Relaxed structures from a DFT study of these cases:
- an In vacancy near the interface of amorphous HfO2 on amorphous In3GaZn2O8
- an In vacancy with added H near the interface of amorphous HfO2 on amorphous In3GaZn2O8

They can include metastable forms and reference structures, such as a clean host or a free molecule. Learned potentials proposed many of the starting structures, and made any amorphous part.

A periodic cell (Ga10Hf40In29O160Zn20, charge -1), relaxed in r2SCAN:
259
Lattice="11 0 0 0 11 0 0 0 26.6804" pbc="T T T"
In 1.728 9.243 0.245
O 4.354 5.733 0.315
O 5.078 10.997 0.486
Ga 0.844 4.073 0.74
O 3.476 8.252 0.705
O 10.519 5.394 0.914
In 9.628 1.826 0.953
Zn 5.099 1.855 1.08
O 0.396 7.793 1.121
O 7.021 5.284 1.415
Zn 6.907 7.366 1.401
O 7.412 9.662 1.474
O 8.851 7.334 1.568
In 9.603 9.387 1.79
In 1.907 0.954 1.947
O 0.596 2.595 1.906
In 4.88 9.495 1.933
O 0.695 10.228 1.866
O 1.944 5.041 1.977
In 3.66 6.493 2.096
Zn 7.239 0.403 2.32
In 8.893 5.253 2.342
O 3.595 2.148 2.414
Zn 5.948 4.088 2.434
Ga 0.73 6.446 2.391
O 9.246 0.402 2.486
O 6.46 2.254 2.507
O 5.392 7.596 2.734
O 9.157 3.187 2.756
O 3.137 10.403 2.885
Zn 3.039 3.789 3.294
O 2.115 7.348 3.252
O 4.617 4.995 3.417
O 5.782 10.693 3.536
In 1.516 9.257 3.637
O 10.508 5.925 3.663
Zn 4.231 0.831 3.835
O 10.252 9.085 3.874
Zn 7.776 2.424 3.995
In 0.005 3.35 3.993
O 7.88 5.589 4.224
O 0.705 1.265 4.286
In 9.969 0.115 4.547
In 5.782 6.544 4.621
In 9.259 7.359 4.689
O 1.866 3.917 4.784
O 7.298 8.067 4.843
O 8.026 0.669 4.952
In 6.65 9.915 5.303
O 3.51 1.291 5.506
O 9.743 3.609 5.613
O 3.828 6.828 5.562
O 7.03 3.05 5.704
O 1.837 9.299 5.667
Ga 8.038 4.627 5.852
In 1.574 1.163 6.275
In 2.603 5.224 6.256
O 6.279 5.464 6.331
O 4.742 9.622 6.267
Ga 3.328 8.398 6.361
O 10.706 0.054 6.555
O 9.92 7.962 6.556
Ga 4.252 0.305 6.905
Zn 5.456 3.53 6.907
In 7.628 1.398 7
Zn 0.379 9.158 6.975
O 7.436 10.33 7.184
O 5.541 1.498 7.4
O 8.805 5.334 7.409
O 0.923 5.543 7.371
O 3.77 4.143 7.55
In 10.523 3.988 7.627
O 2.72 0.13 7.872
O 0.911 2.34 7.942
Ga 9.152 7.067 7.933
O 2.708 7.946 8.028
O 9.109 2.28 8.109
Zn 6.325 6.097 8.101
In 10.422 0.611 8.602
O 7.535 7.584 8.67
O 6.332 3.991 8.757
O 0.532 9.762 8.874
Zn 1.511 6.593 9.008
In 7.034 9.657 9.079
O 10.401 7.017 9.309
In 2.665 9.552 9.346
Zn 5.356 1.329 9.384
Zn 2.085 2.941 9.355
In 4.398 4.574 9.636
O 4.941 10.345 9.551
O 7.245 1.168 9.688
O 5.251 6.449 9.657
O 9.071 10.047 9.679
In 8.001 3.344 9.766
O 10.037 4.208 9.792
O 2.313 5.025 9.907
O 3.955 2.455 9.959
Ga 10.496 8.774 10.205
O 10.557 1.134 10.595
O 1.469 8.007 10.615
Ga 9.701 5.878 10.775
In 6.806 7.035 10.945
O 7.91 5.197 11.122
O 6.629 9.143 11.146
In 8.53 0.544 11.222
O 1.699 2.779 11.331
O 8.985 7.585 11.299
O 3.224 10.417 11.28
Ga 5.206 10.262 11.536
In 10.634 3.025 11.647
O 8.537 2.656 11.761
Zn 0.645 0.271 12.012
In 3.729 2.115 12.048
O 4.086 4.248 12.026
In 2.041 4.885 11.992
O 10.676 9.566 11.976
O 10.861 5.24 12.125
O 5.564 1.015 12.237
O 2.281 10.177 12.372
O 5.495 6.847 12.605
In 1.31 8.235 12.722
Zn 8.055 4.207 12.89
In 9.027 8.758 13.032
O 8.031 10.717 13.021
O 10.811 1.5 13.223
Ga 5.028 5.234 13.242
O 2.228 6.459 13.428
O 5.07 9.894 13.512
O 2.806 1.317 13.705
O 6.378 4.099 13.751
O 10.627 7.516 13.844
O 1.211 3.941 13.893
Zn 5.811 8.123 13.989
Hf 6.36 0.405 14.197
O 7.68 8.007 14.319
Zn 3.242 10.425 14.268
O 9.237 4.649 14.371
Hf 0.061 5.641 14.367
Hf 1.216 2.118 14.691
Zn 9.793 0.759 14.778
O 2.164 8.732 14.764
O 4.331 5.329 14.982
O 5.268 1.954 15.094
O 8.061 0.482 15.4
Hf 3.088 6.977 15.388
O 0.509 10.981 15.365
Zn 8.334 6.781 15.565
O 10.437 2.484 15.704
Hf 5.837 3.932 15.734
O 4.843 8.009 15.678
O 1.506 5.837 15.954
O 5.801 10.727 16.112
O 2.461 2.443 16.26
O 10.024 5.994 16.251
O 3.092 10.763 16.263
O 7.507 2.85 16.384
Hf 9.256 3.937 16.403
O 7 5.47 16.352
Hf 1.365 9.745 16.631
Hf 4.331 1.246 16.802
O 7.622 7.93 17.112
Hf 5.801 8.941 17.182
Hf 7.794 0.965 17.323
O 4.693 3.434 17.323
O 2.501 7.822 17.35
O 10.792 8.311 17.384
O 0.115 4.136 17.638
O 9.491 10.701 17.644
Hf 0.63 6.444 17.704
Hf 1.995 3.349 17.941
O 8.624 4.669 18.223
O 5.929 1.287 18.273
O 9.225 2.075 18.292
Hf 7.085 6.042 18.334
Hf 9.031 8.834 18.336
O 5.282 7.386 18.415
O 4.486 9.901 18.524
O 7.227 10.066 18.504
O 1.298 10.677 18.471
O 3.365 1.916 18.669
O 2.188 5.196 18.769
O 0.887 2.138 19.136
Hf 10.486 0.562 19.23
O 5.979 4.837 19.344
Hf 3.574 8.143 19.322
Hf 5.238 3.019 19.407
Hf 10.031 3.679 19.441
O 10.665 5.878 19.537
O 8.346 7.201 19.504
O 1.449 7.719 19.752
O 10 9.504 20.005
Hf 5.91 10.713 20.025
Hf 2.508 0.666 20.056
O 6.824 2.436 20.477
O 4.521 1.044 20.709
O 9.825 1.934 20.725
O 8.71 4.506 20.748
Hf 1.514 5.785 20.665
O 3.61 6.62 20.677
O 2.728 9.697 20.72
O 5.121 9.065 20.922
O 0.652 0.181 21.003
O 0.482 3.993 21.048
O 4.289 3.699 21.122
Hf 9.288 6.355 21.148
Hf 0.704 9.081 21.193
O 7.35 10.688 21.375
O 2.306 1.926 21.692
O 0.092 6.982 21.911
Hf 7.472 3.474 21.976
Hf 0.328 2.14 22.069
O 8.021 7.628 22.093
Hf 4.4 5.496 22.196
O 6.413 5.206 22.375
Hf 4.146 2.15 22.625
O 2.262 5.633 22.55
Hf 3.917 9.128 22.562
Hf 8.203 9.543 22.656
O 1.966 8.562 22.816
O 10.218 9.408 22.795
O 4.19 0.03 23.096
O 8.857 5.388 23.097
O 6.183 2.357 23.242
O 8.884 2.623 23.271
O 4.814 7.364 23.274
O 4.041 4.055 23.611
O 0.612 0.669 23.719
O 0.433 3.245 23.809
Hf 7.254 6.6 23.796
Hf 1.347 6.872 23.827
O 8.618 10.933 24.244
O 7.268 8.665 24.262
O 3.213 1.839 24.538
Hf 9.727 4.203 24.531
Hf 7.524 1.713 24.672
Hf 10.504 10.254 24.685
O 3.748 9.198 24.847
O 6.135 0.194 24.902
O 10.928 5.907 24.909
O 5.758 5.783 24.99
O 2.802 6.305 25.055
Hf 4.128 0.12 25.235
O 0.58 8.505 25.232
Hf 1.176 1.896 25.259
O 8.056 3.512 25.494
O 8.389 6.287 25.499
Hf 3.875 4.305 25.584
Hf 4.487 7.378 25.577
Hf 7.275 9.903 26.075
O 10.845 0.574 26.192
O 10.606 3.127 26.198
O 9.284 9.157 26.213
O 5.305 3.13 26.342
O 2.181 3.504 26.276
Zn 6.769 4.69 26.291
Hf 10.023 7.115 26.352
O 2.391 0.309 26.489
O 7.936 0.963 26.627
O 6.043 8.288 26.555

A periodic cell (Ga10Hf40In29O160Zn20, charge -2, net moment 1 μB), relaxed in r2SCAN:
259
Lattice="11 0 0 0 11 0 0 0 26.6804" pbc="T T T"
In 1.731 9.24 0.248
O 4.352 5.726 0.308
O 5.071 0.007 0.493
Ga 0.838 4.074 0.742
O 3.482 8.251 0.704
O 10.514 5.394 0.91
In 9.626 1.822 0.965
Zn 5.116 1.871 1.082
O 0.403 7.787 1.117
O 7.011 5.282 1.422
Zn 6.905 7.366 1.399
O 8.85 7.342 1.544
O 7.412 9.666 1.47
In 9.604 9.394 1.801
In 1.908 0.952 1.949
O 0.594 2.592 1.903
In 4.885 9.502 1.938
O 0.703 10.222 1.872
O 1.941 5.042 1.977
In 3.666 6.488 2.091
Zn 7.244 0.401 2.339
In 8.894 5.274 2.344
O 3.592 2.161 2.392
Ga 0.739 6.455 2.398
O 9.243 0.406 2.514
O 6.455 2.262 2.53
Zn 5.969 4.106 2.506
O 9.152 3.2 2.746
O 5.394 7.602 2.732
O 3.143 10.409 2.889
Zn 3.041 3.784 3.305
O 2.131 7.35 3.252
O 4.604 5.015 3.445
O 5.796 10.693 3.546
O 10.507 5.952 3.662
In 1.529 9.257 3.661
Zn 4.258 0.849 3.811
O 10.258 9.086 3.868
Zn 7.806 2.412 4.009
In 10.99 3.357 3.985
O 7.878 5.633 4.202
O 0.675 1.27 4.285
In 9.971 0.084 4.611
In 5.768 6.609 4.646
In 9.273 7.377 4.73
O 1.85 3.916 4.778
O 7.308 8.113 4.849
O 8.039 0.682 5.003
O 3.518 1.37 5.447
In 6.654 9.951 5.351
O 9.748 3.66 5.604
O 3.835 6.91 5.635
O 7.055 3.079 5.688
O 1.822 9.291 5.683
Ga 8.049 4.67 5.829
In 1.571 1.27 6.244
In 2.594 5.265 6.227
O 6.311 5.519 6.313
O 4.73 9.694 6.281
Ga 3.32 8.472 6.45
O 10.743 0.075 6.607
O 9.906 8.101 6.563
Zn 5.49 3.566 6.83
Ga 4.24 0.4 6.866
In 7.611 1.446 7.071
Zn 0.451 9.188 7.096
O 7.396 10.377 7.242
O 8.834 5.45 7.337
O 0.89 5.688 7.267
O 5.53 1.552 7.416
O 3.821 4.166 7.412
In 10.529 4.096 7.629
O 2.682 0.222 7.78
O 0.883 2.417 7.907
Ga 9.131 7.173 7.917
O 9.114 2.368 8.098
Zn 6.361 6.123 8.106
O 2.642 8.159 8.134
In 10.442 0.698 8.615
O 6.393 4.063 8.701
O 7.513 7.649 8.676
Zn 1.529 6.663 8.952
O 0.519 9.768 9.025
In 6.936 9.693 9.124
Zn 2.041 2.971 9.345
O 10.375 7.151 9.289
Zn 5.323 1.366 9.44
In 2.712 9.842 9.438
In 4.42 4.572 9.537
O 2.351 4.961 9.597
O 5.248 6.457 9.648
O 4.863 10.421 9.588
O 7.215 1.307 9.692
O 8.974 10.153 9.7
In 8.04 3.446 9.774
O 10.037 4.343 9.772
O 3.932 2.533 9.904
Ga 10.272 8.867 10.216
O 10.426 1.283 10.57
Ga 9.752 5.991 10.792
O 2.386 0.407 10.893
O 1.478 7.175 10.91
In 6.75 7.069 10.986
O 7.94 5.325 11.142
O 6.506 9.14 11.149
In 8.464 0.669 11.233
O 1.618 3.031 11.317
O 9.021 7.726 11.316
O 3.193 9.429 11.625
Ga 4.977 10.119 11.594
In 1.992 5.21 11.679
Zn 0.716 0.356 11.817
O 8.498 2.77 11.801
In 10.61 3.095 11.791
O 10.93 9.558 11.908
In 3.515 2.084 11.969
O 3.947 4.282 11.991
O 5.361 0.91 12.233
O 10.79 5.248 12.191
O 5.476 6.808 12.663
In 1.527 8.258 12.674
Zn 8.016 4.339 12.905
O 8.086 10.726 13.005
In 9.21 8.813 13.101
O 10.783 1.401 13.178
Ga 4.923 5.181 13.218
O 2.219 6.375 13.538
O 2.622 1.083 13.617
O 5.139 9.843 13.646
O 6.321 4.071 13.713
O 10.757 7.576 13.866
O 1.047 3.842 13.988
Zn 5.898 8.063 14.036
Hf 6.325 0.393 14.174
O 7.779 7.966 14.261
Zn 3.31 10.393 14.302
O 9.202 4.71 14.401
Hf 0.133 5.652 14.359
Zn 9.731 0.662 14.691
Hf 1.132 2.024 14.706
O 2.269 8.755 14.698
O 4.336 5.295 15.01
O 5.215 1.927 15.07
O 8.024 0.4 15.395
Hf 3.114 6.935 15.379
O 0.433 10.894 15.391
Zn 8.371 6.725 15.524
O 10.33 2.363 15.697
Hf 5.83 3.907 15.702
O 4.879 7.962 15.702
O 1.556 5.797 16.003
O 2.437 2.397 16.232
O 5.797 10.748 16.161
O 6.996 5.448 16.326
O 10.07 5.988 16.26
O 3.078 10.756 16.295
O 7.499 2.815 16.357
Hf 9.258 3.909 16.362
Hf 1.365 9.723 16.642
Hf 4.33 1.232 16.81
O 7.623 7.912 17.091
Hf 5.803 8.931 17.188
Hf 7.78 0.937 17.303
O 4.687 3.405 17.306
O 2.496 7.834 17.347
O 10.79 8.3 17.396
O 0.098 4.08 17.61
Hf 0.626 6.432 17.696
O 9.472 10.682 17.653
Hf 1.983 3.328 17.904
O 8.62 4.642 18.194
O 5.931 1.28 18.298
O 9.192 2.042 18.323
Hf 7.087 6.021 18.301
Hf 9.023 8.813 18.328
O 5.283 7.384 18.43
O 4.479 9.895 18.54
O 7.218 10.039 18.519
O 1.28 10.658 18.478
O 3.35 1.913 18.67
O 2.175 5.16 18.774
O 0.874 2.122 19.128
Hf 10.465 0.547 19.234
O 5.97 4.826 19.315
Hf 3.567 8.138 19.311
Hf 5.226 3.013 19.399
Hf 10.018 3.654 19.422
O 10.662 5.851 19.524
O 8.341 7.175 19.49
O 1.443 7.702 19.754
O 9.986 9.482 20.012
Hf 5.907 10.713 20.027
Hf 2.493 0.659 20.051
O 6.801 2.439 20.496
O 4.506 1.037 20.712
O 9.815 1.922 20.736
O 8.695 4.493 20.729
Hf 1.507 5.765 20.655
O 3.604 6.61 20.669
O 2.72 9.688 20.72
O 5.123 9.067 20.94
O 0.642 0.17 21.006
O 4.277 3.698 21.118
O 0.465 3.98 21.051
Hf 9.283 6.338 21.13
Hf 0.697 9.068 21.186
O 7.349 10.689 21.38
O 2.296 1.919 21.692
O 0.082 6.97 21.905
Hf 7.472 3.473 21.982
Hf 0.318 2.136 22.069
O 8.027 7.618 22.087
Hf 4.393 5.494 22.187
O 6.406 5.205 22.369
O 2.255 5.623 22.545
Hf 4.139 2.147 22.618
Hf 3.91 9.13 22.561
Hf 8.204 9.535 22.651
O 1.958 8.556 22.816
O 10.217 9.401 22.8
O 4.182 0.031 23.102
O 8.849 5.367 23.084
O 6.176 2.357 23.249
O 8.879 2.614 23.281
O 4.8 7.361 23.275
O 4.036 4.055 23.606
O 0.608 0.665 23.724
O 0.424 3.241 23.812
Hf 7.257 6.592 23.791
Hf 1.343 6.864 23.818
O 8.611 10.926 24.247
O 7.268 8.656 24.257
O 3.208 1.843 24.54
Hf 9.719 4.203 24.537
Hf 7.517 1.713 24.676
Hf 10.501 10.249 24.687
O 6.132 0.188 24.906
O 10.928 5.902 24.905
O 3.747 9.2 24.85
O 5.762 5.784 24.989
O 2.799 6.303 25.05
Hf 4.125 0.124 25.239
O 0.578 8.501 25.234
Hf 1.168 1.895 25.261
O 8.045 3.515 25.496
O 8.4 6.28 25.485
Hf 3.868 4.298 25.576
Hf 4.486 7.376 25.57
Hf 7.278 9.901 26.073
O 10.839 0.572 26.197
O 10.598 3.124 26.201
O 9.286 9.159 26.213
O 5.304 3.12 26.319
O 2.173 3.507 26.273
Zn 6.751 4.681 26.304
Hf 10.026 7.118 26.35
O 2.385 0.307 26.487
O 7.934 0.965 26.631
O 6.043 8.287 26.551

A periodic cell (Ga10Hf40In29O160Zn20, charge +2, net moment 1 μB), relaxed in HSE06:
259
Lattice="11 0 0 0 11 0 0 0 26.6804" pbc="T T T"
In 1.707 9.228 0.243
O 4.336 5.778 0.334
O 5.03 0.035 0.528
Ga 0.816 4.072 0.748
O 3.463 8.283 0.731
O 10.502 5.398 0.939
In 9.636 1.81 0.954
Zn 5.045 1.894 1.082
O 0.401 7.787 1.132
O 7.008 5.306 1.434
Zn 6.886 7.385 1.405
O 7.401 9.658 1.466
O 8.841 7.354 1.57
In 1.907 0.942 1.848
In 9.571 9.411 1.786
O 0.586 2.58 1.919
In 4.848 9.517 1.943
O 0.659 10.235 1.867
O 1.929 5.072 1.959
In 3.642 6.536 2.106
Zn 7.173 0.428 2.207
In 8.876 5.277 2.343
O 3.542 2.151 2.409
Zn 5.905 4.13 2.433
Ga 0.708 6.451 2.406
O 9.186 0.424 2.517
O 6.402 2.279 2.522
O 9.136 3.214 2.787
O 5.373 7.629 2.78
O 3.092 10.42 2.885
Zn 2.987 3.815 3.211
O 2.09 7.352 3.3
O 4.578 5.033 3.464
In 1.482 9.267 3.61
O 5.752 10.703 3.558
O 10.471 5.966 3.674
Zn 4.183 0.846 3.815
O 10.21 9.097 3.879
Zn 7.74 2.359 3.952
In 10.949 3.339 3.982
O 7.869 5.658 4.237
O 0.56 1.29 4.356
In 9.892 0.082 4.563
O 1.81 3.947 4.712
In 5.757 6.575 4.651
In 9.231 7.394 4.697
O 7.977 0.646 5.031
O 7.263 8.077 5.021
In 6.581 9.937 5.33
O 3.448 1.364 5.49
O 9.738 3.662 5.644
O 7.009 3.058 5.66
O 3.788 6.912 5.671
O 1.817 9.464 5.651
Ga 8.062 4.614 5.779
In 2.535 5.253 6.107
In 1.487 1.099 6.216
O 6.257 5.416 6.324
Ga 3.261 8.516 6.364
O 4.664 9.743 6.351
O 10.024 7.907 6.564
O 10.622 10.981 6.61
Zn 5.349 3.595 6.663
Ga 4.23 0.469 6.89
In 7.549 1.437 6.997
Zn 0.424 9.164 7.055
O 0.901 5.452 7.336
O 7.242 10.393 7.287
O 3.735 4.224 7.438
O 8.744 5.349 7.434
O 5.494 1.664 7.462
In 10.477 3.924 7.652
O 2.705 0.381 7.932
O 0.782 2.236 7.91
Ga 9.298 7.044 7.953
O 2.465 8.196 8.041
O 8.984 2.344 8.125
Zn 6.769 5.936 8.08
In 10.276 0.637 8.577
O 4.877 7.327 8.692
O 7.666 7.523 8.724
Zn 1.519 6.565 8.771
O 0.483 9.769 9.025
In 6.948 9.496 9.093
O 6.2 4.453 9.177
Zn 2.102 2.051 9.306
O 10.565 7.107 9.384
In 2.688 9.827 9.384
Zn 5.36 1.223 9.458
In 4.14 4.403 9.502
O 4.859 10.312 9.615
O 8.908 10.128 9.711
O 7.187 1.454 9.823
O 9.95 4.292 9.783
O 3.933 2.391 9.903
In 7.928 3.466 9.868
O 4.673 7.296 9.872
O 2.606 5.665 10.086
Ga 10.264 8.918 10.21
O 10.403 1.179 10.553
Ga 9.796 5.94 10.797
O 2.403 0.343 10.892
O 1.647 2.928 11.111
O 6.487 9.023 11.105
In 8.429 0.667 11.26
O 8.031 5.37 11.286
O 9.198 7.761 11.369
O 3.131 9.262 11.515
In 10.639 3.041 11.647
Ga 4.973 10.013 11.607
In 7.149 7.177 11.692
Zn 0.723 0.343 11.849
O 8.554 2.753 11.823
O 0.101 9.47 11.88
In 3.621 1.971 12.002
O 4.025 4.094 12.048
In 2.067 4.883 11.964
O 10.94 5.306 12.109
O 5.405 0.806 12.203
O 5.346 6.778 12.632
In 1.596 8.366 12.867
Zn 8.088 4.229 12.995
O 8.155 10.62 12.991
O 10.837 1.45 13.158
Ga 4.948 5.12 13.242
In 9.338 8.873 13.192
O 2.243 6.465 13.414
O 2.661 1.035 13.593
O 5.138 9.789 13.605
O 6.369 4.085 13.737
O 1.221 3.887 13.832
O 10.806 7.623 13.922
O 7.744 7.676 13.87
Zn 5.816 8.01 14.096
Hf 6.345 0.374 14.221
O 9.327 4.666 14.374
Hf 0.149 5.656 14.357
Zn 3.398 10.422 14.437
Hf 1.211 2.057 14.677
Zn 9.807 0.74 14.781
O 2.357 8.765 14.752
O 4.329 5.282 14.997
O 5.26 1.911 15.053
O 8.053 0.441 15.371
Hf 3.143 6.942 15.447
O 0.494 10.89 15.353
Zn 8.33 6.747 15.5
O 10.464 2.44 15.662
Hf 5.874 3.905 15.736
O 4.91 7.93 15.752
O 1.544 5.796 15.932
O 5.786 10.707 16.097
O 2.477 2.433 16.21
O 10.072 6.014 16.211
O 7.553 2.832 16.328
O 7.011 5.47 16.315
O 3.085 10.784 16.346
Hf 9.31 3.936 16.399
Hf 1.368 9.735 16.709
Hf 4.354 1.256 16.838
O 7.678 7.973 16.983
Hf 5.832 8.951 17.24
Hf 7.821 0.972 17.321
O 4.732 3.383 17.296
O 2.486 7.812 17.302
O 10.815 8.312 17.393
O 0.118 4.124 17.603
O 9.488 10.713 17.648
Hf 0.647 6.433 17.693
Hf 1.992 3.334 17.911
O 8.654 4.682 18.177
O 5.964 1.277 18.279
O 9.236 2.089 18.272
Hf 7.102 6.033 18.313
Hf 9.049 8.834 18.329
O 5.343 7.401 18.449
O 4.509 9.901 18.539
O 7.233 10.045 18.504
O 1.286 10.687 18.484
O 3.372 1.924 18.663
O 2.181 5.172 18.741
O 0.893 2.145 19.121
Hf 10.483 0.577 19.247
O 6.005 4.812 19.279
Hf 5.255 3.011 19.435
Hf 10.041 3.694 19.442
Hf 3.638 8.153 19.422
O 10.685 5.89 19.512
O 8.352 7.209 19.464
O 1.512 7.725 19.759
O 10.022 9.509 19.986
Hf 5.902 10.71 20.04
Hf 2.504 0.693 20.078
O 6.829 2.436 20.497
O 4.518 1.044 20.71
O 9.831 1.96 20.714
O 8.69 4.524 20.709
Hf 1.531 5.789 20.658
O 3.635 6.567 20.67
O 2.72 9.725 20.742
O 5.077 9.043 20.918
O 0.647 0.202 21.003
O 0.475 4.007 21.035
O 4.329 3.701 21.147
Hf 9.293 6.36 21.135
Hf 0.711 9.088 21.194
O 7.335 10.648 21.378
O 2.308 1.945 21.702
O 0.102 6.989 21.885
Hf 7.486 3.488 21.991
Hf 0.326 2.159 22.076
O 8.034 7.618 22.09
Hf 4.399 5.497 22.243
O 6.415 5.211 22.392
O 2.259 5.64 22.547
Hf 4.154 2.159 22.649
Hf 3.899 9.147 22.604
Hf 8.209 9.529 22.665
O 1.96 8.567 22.823
O 10.221 9.414 22.793
O 4.207 0.045 23.116
O 8.863 5.37 23.068
O 6.194 2.361 23.254
O 8.881 2.627 23.283
O 4.793 7.38 23.279
O 4.034 4.05 23.639
O 0.594 0.686 23.713
O 0.417 3.26 23.816
Hf 7.269 6.585 23.798
Hf 1.342 6.871 23.826
O 7.288 8.642 24.268
O 8.611 10.915 24.258
O 3.203 1.833 24.557
Hf 9.705 4.226 24.553
Hf 7.529 1.71 24.675
Hf 10.511 10.261 24.683
O 3.742 9.209 24.85
O 6.136 0.196 24.941
O 10.936 5.914 24.923
O 5.758 5.813 25.001
O 2.804 6.311 25.053
Hf 1.16 1.919 25.243
O 0.578 8.509 25.239
Hf 4.126 0.127 25.253
O 8.034 3.506 25.495
O 8.422 6.239 25.483
Hf 3.837 4.345 25.606
Hf 4.487 7.394 25.582
Hf 7.294 9.888 26.059
O 10.84 0.592 26.186
O 10.587 3.136 26.213
O 9.298 9.158 26.225
O 2.162 3.502 26.296
Zn 6.754 4.692 26.302
O 5.264 3.201 26.397
Hf 10.024 7.117 26.367
O 2.367 0.28 26.482
O 6.03 8.312 26.558
O 7.937 0.96 26.651
